Relaxed structures from a DFT study of interstitial Cl at the 1/2⟨110⟩ edge dislocation in Ir (Fm-3m)

They can include metastable forms and reference structures, such as a clean host or a free molecule. Learned potentials proposed many of the starting structures, and made any amorphous part.

The defect in the dipole's cell (ClIr744), relaxed in PBEsol with the first 508 atoms held:
745
Lattice="42.242 0 0 0.0701 26.5451 2.3458 0 0 9.383" pbc="T T T"
Ir 19.674 1.133 0.743
Ir 2.668 1.22 0.73
Ir 16.853 1.278 0.72
Ir 5.489 1.352 0.706
Ir 8.315 1.439 0.677
Ir 11.181 1.449 0.669
Ir 14.026 1.4 0.69
Ir 28.224 7.383 0.734
Ir 30.926 7.353 0.733
Ir 33.63 7.372 0.733
Ir 36.332 7.435 0.734
Ir 25.526 7.457 0.736
Ir 39.026 7.532 0.736
Ir 22.84 7.565 0.741
Ir 41.702 7.654 0.747
Ir 39.303 0.955 0.769
Ir 42.103 1.085 0.75
Ir 20.177 7.7 0.76
Ir 2.107 7.796 0.775
Ir 17.555 7.863 0.803
Ir 4.707 7.96 0.83
Ir 7.276 8.044 0.896
Ir 9.841 8.022 0.949
Ir 12.414 8.031 0.931
Ir 14.977 8.009 0.867
Ir 6.8 3.602 1.431
Ir 9.733 3.622 1.377
Ir 12.665 3.618 1.392
Ir 37.836 3.08 1.538
Ir 21.181 3.238 1.515
Ir 40.616 3.198 1.523
Ir 1.162 3.329 1.503
Ir 18.383 3.382 1.49
Ir 3.962 3.468 1.474
Ir 15.565 3.534 1.456
Ir 26.924 9.634 1.507
Ir 29.598 9.582 1.502
Ir 32.273 9.576 1.502
Ir 34.949 9.616 1.505
Ir 24.257 9.728 1.515
Ir 37.622 9.698 1.511
Ir 40.283 9.813 1.522
Ir 0.686 9.95 1.541
Ir 21.604 9.854 1.529
Ir 40.096 16.521 1.542
Ir 18.97 10.005 1.554
Ir 3.313 10.1 1.57
Ir 5.931 10.223 1.606
Ir 13.737 10.248 1.623
Ir 16.351 10.158 1.589
Ir 8.541 10.271 1.633
Ir 11.137 10.272 1.638
Ir 0.492 16.664 1.564
Ir 19.172 16.71 1.567
Ir 3.149 16.787 1.577
Ir 16.514 16.827 1.579
Ir 5.818 16.881 1.584
Ir 8.494 16.936 1.588
Ir 11.169 16.945 1.59
Ir 13.844 16.908 1.586
Ir 8.284 5.759 2.011
Ir 11.192 5.761 1.983
Ir 14.15 5.728 2.069
Ir 17.116 5.632 2.23
Ir 5.264 5.703 2.182
Ir 30.916 5.138 2.314
Ir 25.435 5.249 2.306
Ir 28.178 5.171 2.312
Ir 33.652 5.159 2.313
Ir 36.393 5.227 2.308
Ir 39.138 5.327 2.3
Ir 22.684 5.359 2.296
Ir 41.892 5.447 2.288
Ir 19.923 5.49 2.277
Ir 2.424 5.579 2.26
Ir 36.253 11.873 2.282
Ir 22.99 12.017 2.301
Ir 38.904 11.98 2.296
Ir 41.544 12.115 2.315
Ir 20.355 12.164 2.323
Ir 1.937 12.261 2.339
Ir 41.312 18.822 2.337
Ir 40.864 25.39 2.347
Ir 1.424 25.523 2.329
Ir 4.221 25.648 2.309
Ir 18.241 25.573 2.321
Ir 7.017 25.749 2.291
Ir 15.44 25.696 2.301
Ir 9.823 25.798 2.282
Ir 12.638 25.779 2.285
Ir 17.726 12.317 2.352
Ir 4.569 12.395 2.368
Ir 15.094 12.433 2.383
Ir 7.204 12.476 2.398
Ir 9.835 12.503 2.415
Ir 12.462 12.49 2.409
Ir 1.739 18.95 2.353
Ir 17.926 18.993 2.353
Ir 4.428 19.056 2.357
Ir 7.128 19.131 2.358
Ir 15.235 19.091 2.356
Ir 9.832 19.166 2.358
Ir 12.534 19.152 2.358
Ir 6.901 1.404 3.036
Ir 12.611 1.437 3.022
Ir 9.741 1.451 3.015
Ir 40.702 1.019 3.105
Ir 21.08 1.062 3.099
Ir 1.263 1.153 3.086
Ir 18.266 1.205 3.077
Ir 4.078 1.289 3.065
Ir 15.44 1.345 3.052
Ir 26.874 7.415 3.08
Ir 29.575 7.362 3.079
Ir 32.278 7.357 3.079
Ir 34.981 7.399 3.079
Ir 24.181 7.507 3.083
Ir 37.68 7.48 3.08
Ir 21.505 7.63 3.094
Ir 40.367 7.59 3.086
Ir 0.788 7.722 3.104
Ir 18.86 7.777 3.123
Ir 3.413 7.877 3.145
Ir 40.161 14.284 3.102
Ir 0.554 14.429 3.126
Ir 19.109 14.479 3.132
Ir 3.196 14.561 3.144
Ir 16.465 14.604 3.149
Ir 0.226 21.094 3.146
Ir 2.979 21.211 3.135
Ir 5.723 21.307 3.128
Ir 13.938 21.339 3.125
Ir 16.682 21.254 3.132
Ir 8.463 21.368 3.123
Ir 11.2 21.38 3.123
Ir 16.264 7.949 3.179
Ir 5.994 8.019 3.209
Ir 13.695 8.034 3.247
Ir 5.849 14.661 3.157
Ir 8.505 14.715 3.168
Ir 11.159 14.723 3.171
Ir 13.813 14.687 3.163
Ir 8.557 8.041 3.273
Ir 11.129 8.018 3.297
Ir 8.262 3.624 3.741
Ir 11.193 3.619 3.722
Ir 19.783 3.308 3.849
Ir 2.56 3.398 3.836
Ir 5.374 3.54 3.803
Ir 16.979 3.456 3.82
Ir 14.134 3.597 3.773
Ir 28.261 9.602 3.85
Ir 30.936 9.573 3.847
Ir 33.611 9.59 3.849
Ir 36.449 3.028 3.89
Ir 39.225 3.137 3.877
Ir 22.576 3.172 3.871
Ir 42.009 3.262 3.859
Ir 25.59 9.676 3.856
Ir 36.286 9.652 3.853
Ir 22.928 9.787 3.867
Ir 38.954 9.752 3.861
Ir 20.285 9.927 3.886
Ir 41.608 9.879 3.876
Ir 2.001 10.024 3.9
Ir 17.659 10.085 3.916
Ir 4.623 10.17 3.934
Ir 41.413 16.594 3.9
Ir 1.818 16.728 3.917
Ir 4.482 16.838 3.927
Ir 17.845 16.773 3.92
Ir 7.156 16.914 3.933
Ir 9.832 16.946 3.935
Ir 12.507 16.933 3.934
Ir 15.18 16.873 3.929
Ir 40.962 23.214 3.93
Ir 1.507 23.342 3.911
Ir 18.154 23.39 3.906
Ir 4.286 23.459 3.897
Ir 7.058 23.548 3.886
Ir 15.374 23.501 3.892
Ir 9.83 23.593 3.882
Ir 12.601 23.575 3.884
Ir 15.043 10.213 3.953
Ir 7.238 10.257 3.968
Ir 9.84 10.274 3.984
Ir 12.435 10.265 3.979
Ir 9.744 5.763 4.33
Ir 6.777 5.737 4.43
Ir 12.648 5.752 4.35
Ir 15.676 5.691 4.517
Ir 24.061 5.301 4.647
Ir 37.765 5.274 4.65
Ir 21.305 5.423 4.634
Ir 40.514 5.385 4.641
Ir 1.031 5.513 4.623
Ir 3.833 5.646 4.58
Ir 18.526 5.561 4.604
Ir 37.58 11.921 4.634
Ir 5.619 25.703 4.646
Ir 14.04 25.745 4.637
Ir 8.418 25.781 4.63
Ir 11.232 25.798 4.628
Ir 29.547 5.148 4.66
Ir 32.284 5.142 4.66
Ir 26.807 5.205 4.655
Ir 35.022 5.188 4.657
Ir 40.225 12.045 4.651
Ir 21.671 12.089 4.657
Ir 0.62 12.187 4.672
Ir 19.04 12.241 4.683
Ir 3.253 12.332 4.699
Ir 5.886 12.443 4.729
Ir 16.41 12.382 4.713
Ir 13.778 12.468 4.744
Ir 0.401 18.888 4.692
Ir 3.081 19.006 4.701
Ir 16.582 19.046 4.701
Ir 5.777 19.098 4.703
Ir 13.885 19.127 4.703
Ir 8.48 19.154 4.704
Ir 11.183 19.165 4.704
Ir 39.46 25.323 4.703
Ir 19.644 25.504 4.677
Ir 42.266 25.457 4.684
Ir 2.823 25.587 4.665
Ir 16.84 25.638 4.656
Ir 8.52 12.495 4.755
Ir 11.148 12.501 4.761
Ir 19.675 1.132 5.434
Ir 42.103 1.085 5.442
Ir 2.668 1.22 5.422
Ir 16.853 1.279 5.411
Ir 5.489 1.353 5.398
Ir 8.315 1.439 5.369
Ir 11.181 1.449 5.36
Ir 14.027 1.4 5.381
Ir 28.224 7.383 5.425
Ir 30.926 7.353 5.424
Ir 33.63 7.372 5.425
Ir 36.332 7.435 5.425
Ir 25.526 7.457 5.427
Ir 39.026 7.532 5.428
Ir 22.84 7.565 5.433
Ir 41.702 7.653 5.439
Ir 38.845 14.211 5.434
Ir 39.303 0.955 5.46
Ir 20.177 7.7 5.451
Ir 2.107 7.796 5.467
Ir 17.555 7.863 5.494
Ir 4.706 7.96 5.521
Ir 20.427 14.406 5.467
Ir 41.478 14.357 5.46
Ir 1.874 14.498 5.481
Ir 17.789 14.546 5.487
Ir 4.521 14.617 5.497
Ir 7.177 14.694 5.509
Ir 9.832 14.725 5.517
Ir 12.485 14.711 5.514
Ir 15.139 14.652 5.502
Ir 41.089 21.03 5.501
Ir 1.604 21.155 5.486
Ir 18.057 21.2 5.483
Ir 4.352 21.263 5.477
Ir 7.094 21.343 5.471
Ir 15.309 21.3 5.474
Ir 9.832 21.38 5.468
Ir 12.568 21.366 5.469
Ir 7.276 8.044 5.588
Ir 9.841 8.022 5.641
Ir 12.414 8.031 5.622
Ir 14.977 8.009 5.559
Ir 15.564 3.534 6.148
Ir 6.8 3.602 6.122
Ir 9.733 3.622 6.068
Ir 12.665 3.618 6.084
Ir 37.836 3.08 6.229
Ir 21.181 3.238 6.207
Ir 40.616 3.198 6.214
Ir 1.162 3.329 6.194
Ir 18.384 3.381 6.181
Ir 3.962 3.468 6.166
Ir 26.924 9.634 6.198
Ir 29.598 9.582 6.194
Ir 32.273 9.576 6.193
Ir 34.949 9.616 6.197
Ir 24.257 9.728 6.206
Ir 37.622 9.698 6.203
Ir 40.283 9.813 6.213
Ir 0.686 9.95 6.232
Ir 21.604 9.854 6.221
Ir 18.97 10.005 6.245
Ir 40.096 16.521 6.234
Ir 2.897 23.403 6.249
Ir 16.763 23.449 6.244
Ir 5.673 23.508 6.236
Ir 13.988 23.544 6.232
Ir 8.444 23.577 6.229
Ir 11.215 23.592 6.228
Ir 3.313 10.1 6.262
Ir 5.931 10.223 6.298
Ir 13.737 10.248 6.314
Ir 16.351 10.158 6.28
Ir 8.541 10.271 6.324
Ir 11.137 10.272 6.33
Ir 0.492 16.664 6.256
Ir 19.172 16.71 6.259
Ir 3.149 16.787 6.269
Ir 16.514 16.827 6.271
Ir 5.818 16.881 6.276
Ir 8.494 16.936 6.28
Ir 11.169 16.945 6.281
Ir 13.844 16.908 6.277
Ir 0.115 23.28 6.266
Ir 8.284 5.759 6.702
Ir 11.192 5.761 6.675
Ir 14.15 5.728 6.76
Ir 17.116 5.632 6.922
Ir 5.264 5.703 6.873
Ir 30.916 5.138 7.006
Ir 25.435 5.249 6.998
Ir 28.178 5.17 7.004
Ir 33.652 5.159 7.005
Ir 36.393 5.227 7
Ir 39.138 5.327 6.992
Ir 22.684 5.359 6.987
Ir 41.892 5.447 6.98
Ir 19.923 5.49 6.968
Ir 2.424 5.579 6.952
Ir 36.253 11.873 6.973
Ir 22.99 12.017 6.993
Ir 38.904 11.98 6.988
Ir 41.544 12.115 7.006
Ir 20.355 12.164 7.015
Ir 1.936 12.261 7.031
Ir 17.726 12.317 7.043
Ir 41.312 18.822 7.029
Ir 1.739 18.95 7.044
Ir 17.926 18.993 7.044
Ir 4.428 19.056 7.048
Ir 7.128 19.131 7.049
Ir 15.235 19.091 7.048
Ir 9.832 19.166 7.05
Ir 12.534 19.152 7.049
Ir 40.864 25.39 7.039
Ir 1.424 25.523 7.02
Ir 4.221 25.648 7.001
Ir 18.241 25.573 7.013
Ir 7.017 25.749 6.983
Ir 15.441 25.696 6.992
Ir 9.823 25.798 6.973
Ir 12.638 25.779 6.977
Ir 4.569 12.395 7.059
Ir 15.094 12.433 7.075
Ir 7.204 12.476 7.089
Ir 9.835 12.503 7.106
Ir 12.462 12.49 7.101
Ir 15.44 1.345 7.743
Ir 6.901 1.405 7.728
Ir 12.611 1.437 7.714
Ir 9.741 1.451 7.706
Ir 40.702 1.019 7.797
Ir 21.08 1.062 7.791
Ir 1.264 1.153 7.778
Ir 18.266 1.205 7.769
Ir 4.078 1.289 7.756
Ir 26.874 7.415 7.772
Ir 29.575 7.362 7.77
Ir 32.278 7.357 7.77
Ir 34.981 7.399 7.771
Ir 24.181 7.507 7.775
Ir 37.68 7.48 7.772
Ir 21.505 7.63 7.786
Ir 40.367 7.59 7.777
Ir 0.788 7.722 7.796
Ir 18.86 7.777 7.815
Ir 3.413 7.877 7.837
Ir 40.161 14.284 7.794
Ir 0.554 14.429 7.817
Ir 19.109 14.479 7.824
Ir 3.196 14.561 7.835
Ir 16.465 14.604 7.841
Ir 5.849 14.661 7.849
Ir 0.226 21.094 7.838
Ir 2.979 21.211 7.827
Ir 5.723 21.307 7.819
Ir 13.938 21.339 7.817
Ir 16.682 21.254 7.824
Ir 8.463 21.368 7.815
Ir 11.2 21.38 7.814
Ir 16.264 7.949 7.87
Ir 5.994 8.019 7.9
Ir 13.695 8.034 7.938
Ir 8.505 14.715 7.86
Ir 11.159 14.723 7.863
Ir 13.813 14.687 7.855
Ir 8.558 8.041 7.964
Ir 11.129 8.018 7.988
Ir 8.262 3.625 8.433
Ir 11.194 3.619 8.413
Ir 19.783 3.308 8.541
Ir 2.56 3.398 8.527
Ir 5.374 3.54 8.494
Ir 16.979 3.456 8.511
Ir 14.134 3.597 8.465
Ir 28.261 9.602 8.542
Ir 30.935 9.573 8.539
Ir 33.611 9.59 8.54
Ir 25.59 9.676 8.547
Ir 36.286 9.652 8.545
Ir 36.449 3.028 8.582
Ir 39.225 3.137 8.568
Ir 22.576 3.172 8.562
Ir 42.009 3.262 8.551
Ir 22.928 9.787 8.558
Ir 38.954 9.752 8.553
Ir 20.285 9.927 8.577
Ir 41.608 9.879 8.567
Ir 2.001 10.024 8.591
Ir 17.659 10.085 8.608
Ir 4.623 10.17 8.625
Ir 15.043 10.213 8.644
Ir 41.413 16.594 8.592
Ir 1.818 16.728 8.609
Ir 4.482 16.838 8.619
Ir 17.845 16.773 8.612
Ir 7.156 16.914 8.624
Ir 9.832 16.946 8.627
Ir 12.507 16.933 8.625
Ir 15.18 16.873 8.62
Ir 40.962 23.214 8.622
Ir 1.507 23.342 8.603
Ir 18.154 23.39 8.598
Ir 4.286 23.459 8.588
Ir 7.058 23.548 8.577
Ir 15.374 23.501 8.583
Ir 9.83 23.593 8.574
Ir 12.601 23.575 8.575
Ir 7.238 10.257 8.659
Ir 9.84 10.274 8.675
Ir 12.435 10.265 8.671
Ir 9.744 5.764 9.022
Ir 12.648 5.752 9.041
Ir 6.776 5.737 9.122
Ir 15.676 5.691 9.209
Ir 26.807 5.205 9.347
Ir 35.022 5.188 9.348
Ir 24.061 5.301 9.339
Ir 37.765 5.274 9.342
Ir 21.305 5.423 9.326
Ir 40.515 5.385 9.332
Ir 1.031 5.513 9.315
Ir 3.833 5.646 9.271
Ir 18.526 5.561 9.295
Ir 37.58 11.921 9.326
Ir 40.225 12.045 9.342
Ir 21.671 12.089 9.349
Ir 16.84 25.638 9.348
Ir 5.619 25.703 9.337
Ir 14.04 25.745 9.329
Ir 8.418 25.781 9.322
Ir 11.232 25.798 9.319
Ir 29.547 5.148 9.351
Ir 32.284 5.142 9.352
Ir 0.62 12.187 9.363
Ir 19.04 12.241 9.374
Ir 3.253 12.332 9.39
Ir 5.886 12.443 9.421
Ir 16.41 12.382 9.404
Ir 8.52 12.495 9.446
Ir 13.777 12.468 9.436
Ir 0.401 18.888 9.384
Ir 3.081 19.006 9.393
Ir 16.582 19.046 9.392
Ir 5.777 19.098 9.395
Ir 13.885 19.127 9.395
Ir 8.48 19.154 9.395
Ir 11.183 19.165 9.395
Ir 39.46 25.323 9.395
Ir 19.644 25.504 9.369
Ir 42.266 25.457 9.375
Ir 2.823 25.587 9.356
Ir 11.148 12.501 9.452
Ir 38.845 14.211 10.126
Ir 20.427 14.406 10.159
Ir 41.478 14.357 10.152
Ir 1.874 14.498 10.172
Ir 17.789 14.546 10.179
Ir 4.521 14.617 10.188
Ir 7.177 14.694 10.201
Ir 9.832 14.725 10.209
Ir 12.485 14.711 10.206
Ir 15.139 14.652 10.194
Ir 41.089 21.03 10.192
Ir 1.604 21.155 10.178
Ir 18.057 21.2 10.175
Ir 4.352 21.263 10.168
Ir 7.094 21.343 10.162
Ir 15.309 21.3 10.166
Ir 9.832 21.38 10.16
Ir 12.568 21.366 10.161
Ir 2.897 23.403 10.941
Ir 16.763 23.449 10.936
Ir 5.673 23.508 10.928
Ir 13.988 23.544 10.924
Ir 8.444 23.577 10.92
Ir 11.215 23.592 10.92
Ir 0.115 23.28 10.957
Ir 30.901 0.648 0.745
Ir 28.112 0.713 0.747
Ir 33.718 0.747 0.76
Ir 25.282 0.866 0.752
Ir 36.52 0.857 0.768
Ir 22.473 1.007 0.755
Ir 29.529 2.914 1.522
Ir 32.283 2.909 1.527
Ir 26.765 2.985 1.522
Ir 35.061 2.992 1.537
Ir 23.972 3.114 1.523
Ir 29.651 16.18 1.541
Ir 32.229 16.176 1.532
Ir 27.043 16.285 1.53
Ir 34.843 16.269 1.528
Ir 24.434 16.427 1.548
Ir 37.461 16.389 1.538
Ir 21.813 16.571 1.561
Ir 29.736 21.007 1.945
Ir 28.279 11.801 2.293
Ir 30.94 11.768 2.292
Ir 33.602 11.793 2.288
Ir 25.628 11.893 2.296
Ir 28.431 18.43 2.301
Ir 33.462 18.401 2.302
Ir 25.866 18.595 2.314
Ir 36.03 18.566 2.318
Ir 23.242 18.73 2.337
Ir 38.655 18.68 2.333
Ir 30.972 18.776 2.311
Ir 20.592 18.865 2.348
Ir 29.579 24.93 2.289
Ir 26.637 25.162 2.348
Ir 35.302 25.171 2.347
Ir 23.815 25.315 2.339
Ir 21.027 25.446 2.334
Ir 32.472 25.045 2.368
Ir 38.092 25.283 2.35
Ir 29.507 0.667 3.09
Ir 32.298 0.672 3.09
Ir 26.688 0.794 3.099
Ir 35.115 0.795 3.106
Ir 23.874 0.942 3.101
Ir 37.918 0.911 3.113
Ir 29.624 13.973 3.07
Ir 32.266 13.965 3.073
Ir 34.896 14.046 3.08
Ir 26.989 14.056 3.084
Ir 24.365 14.188 3.098
Ir 37.527 14.159 3.09
Ir 21.74 14.333 3.115
Ir 27.437 20.708 3.129
Ir 34.358 20.722 3.133
Ir 24.786 20.88 3.136
Ir 37.063 20.851 3.149
Ir 22.096 21.011 3.135
Ir 39.76 20.963 3.146
Ir 19.389 21.138 3.134
Ir 30.946 16.152 3.85
Ir 28.15 2.938 3.867
Ir 30.906 2.902 3.869
Ir 33.666 2.939 3.874
Ir 25.366 3.054 3.87
Ir 28.345 16.216 3.864
Ir 33.539 16.215 3.865
Ir 36.147 16.336 3.88
Ir 25.743 16.359 3.884
Ir 23.126 16.499 3.9
Ir 38.771 16.458 3.89
Ir 20.494 16.641 3.911
Ir 29.225 22.767 3.903
Ir 32.685 22.774 3.889
Ir 26.432 23.009 3.942
Ir 35.475 22.983 3.918
Ir 23.655 23.141 3.916
Ir 38.226 23.102 3.926
Ir 20.899 23.267 3.912
Ir 30.913 20.71 4.158
Ir 26.95 11.84 4.637
Ir 29.609 11.773 4.636
Ir 32.274 11.771 4.633
Ir 34.931 11.828 4.632
Ir 24.306 11.953 4.645
Ir 30.936 24.908 4.645
Ir 29.693 18.335 4.657
Ir 32.188 18.363 4.653
Ir 27.149 18.517 4.67
Ir 34.733 18.514 4.654
Ir 37.34 18.625 4.67
Ir 24.546 18.656 4.674
Ir 39.976 18.748 4.684
Ir 21.918 18.799 4.689
Ir 19.261 18.928 4.697
Ir 28.096 25.06 4.684
Ir 33.891 25.09 4.685
Ir 36.696 25.227 4.695
Ir 25.215 25.25 4.687
Ir 22.422 25.382 4.685
Ir 28.109 0.715 5.434
Ir 30.911 0.662 5.433
Ir 33.704 0.732 5.439
Ir 25.276 0.875 5.446
Ir 22.472 1.007 5.446
Ir 28.3 13.994 5.413
Ir 30.945 13.958 5.41
Ir 33.58 14.003 5.422
Ir 25.674 14.119 5.436
Ir 36.212 14.1 5.429
Ir 36.523 0.86 5.459
Ir 23.051 14.256 5.451
Ir 28.773 20.597 5.502
Ir 33.078 20.668 5.507
Ir 26.14 20.818 5.466
Ir 35.741 20.798 5.503
Ir 23.436 20.941 5.475
Ir 38.424 20.906 5.492
Ir 20.744 21.077 5.481
Ir 29.53 2.908 6.217
Ir 32.287 2.915 6.221
Ir 26.764 2.989 6.215
Ir 35.058 2.987 6.224
Ir 23.971 3.116 6.215
Ir 29.632 16.137 6.204
Ir 32.241 16.163 6.208
Ir 27.03 16.257 6.217
Ir 34.841 16.279 6.219
Ir 24.429 16.427 6.238
Ir 37.458 16.393 6.23
Ir 31.217 22.636 6.208
Ir 21.809 16.569 6.251
Ir 27.871 22.908 6.304
Ir 34.087 22.943 6.283
Ir 25.042 23.075 6.27
Ir 36.854 23.053 6.271
Ir 22.285 23.206 6.261
Ir 39.61 23.16 6.275
Ir 19.522 23.333 6.256
Ir 28.278 11.799 6.982
Ir 30.942 11.773 6.976
Ir 33.603 11.794 6.979
Ir 25.627 11.891 6.988
Ir 30.9 18.28 7.014
Ir 28.413 18.381 7.001
Ir 33.435 18.449 7.004
Ir 25.841 18.572 7.014
Ir 36.033 18.56 7.011
Ir 23.231 18.726 7.03
Ir 38.652 18.687 7.026
Ir 20.592 18.866 7.041
Ir 29.57 24.969 6.994
Ir 32.431 24.997 6.986
Ir 26.623 25.167 7.027
Ir 35.308 25.176 7.042
Ir 23.818 25.318 7.035
Ir 38.094 25.286 7.044
Ir 21.027 25.447 7.027
Ir 29.509 0.654 7.773
Ir 32.316 0.703 7.789
Ir 26.693 0.801 7.792
Ir 35.123 0.804 7.799
Ir 23.874 0.94 7.792
Ir 37.922 0.914 7.806
Ir 26.989 14.05 7.776
Ir 29.618 13.96 7.764
Ir 32.261 13.974 7.766
Ir 34.895 14.05 7.77
Ir 24.362 14.188 7.791
Ir 37.526 14.159 7.78
Ir 21.738 14.331 7.806
Ir 31.794 20.509 7.821
Ir 27.429 20.659 7.794
Ir 34.395 20.746 7.848
Ir 37.086 20.846 7.836
Ir 24.793 20.875 7.82
Ir 22.101 21.011 7.821
Ir 39.782 20.962 7.837
Ir 19.389 21.138 7.827
Ir 28.148 2.941 8.561
Ir 30.907 2.897 8.566
Ir 33.676 2.951 8.571
Ir 25.365 3.054 8.562
Ir 30.937 16.129 8.569
Ir 28.33 16.188 8.561
Ir 33.543 16.213 8.562
Ir 25.729 16.337 8.575
Ir 36.149 16.331 8.572
Ir 23.119 16.496 8.591
Ir 38.772 16.458 8.58
Ir 20.492 16.64 8.603
Ir 32.676 22.85 8.592
Ir 26.459 22.979 8.626
Ir 35.488 22.997 8.622
Ir 23.666 23.139 8.611
Ir 38.226 23.104 8.62
Ir 20.908 23.267 8.604
Ir 29.47 23.02 8.706
Cl 29.635 20.727 8.897
Ir 29.61 11.774 9.329
Ir 32.271 11.771 9.325
Ir 34.927 11.837 9.326
Ir 26.955 11.851 9.334
Ir 24.307 11.954 9.338
Ir 32.17 18.359 9.346
Ir 27.133 18.489 9.346
Ir 34.739 18.492 9.35
Ir 29.656 18.297 9.378
Ir 37.338 18.62 9.367
Ir 24.544 18.654 9.366
Ir 39.975 18.748 9.376
Ir 21.915 18.795 9.381
Ir 19.261 18.929 9.389
Ir 31.081 25.001 9.356
Ir 27.998 25.085 9.382
Ir 33.904 25.116 9.377
Ir 25.228 25.245 9.378
Ir 36.699 25.234 9.39
Ir 22.426 25.38 9.375
Ir 28.31 14.015 10.124
Ir 30.944 13.957 10.109
Ir 33.578 14.007 10.115
Ir 25.677 14.122 10.131
Ir 36.212 14.101 10.123
Ir 23.052 14.259 10.145
Ir 32.934 20.654 10.239
Ir 26.162 20.791 10.163
Ir 35.711 20.798 10.181
Ir 23.449 20.944 10.167
Ir 38.406 20.906 10.178
Ir 20.761 21.077 10.173
Ir 31.367 22.847 10.862
Ir 27.812 22.874 10.938
Ir 19.521 23.331 10.946
Ir 34.065 22.915 10.97
Ir 36.857 23.049 10.964
Ir 25.05 23.066 10.964
Ir 22.283 23.206 10.955
Ir 39.612 23.159 10.966
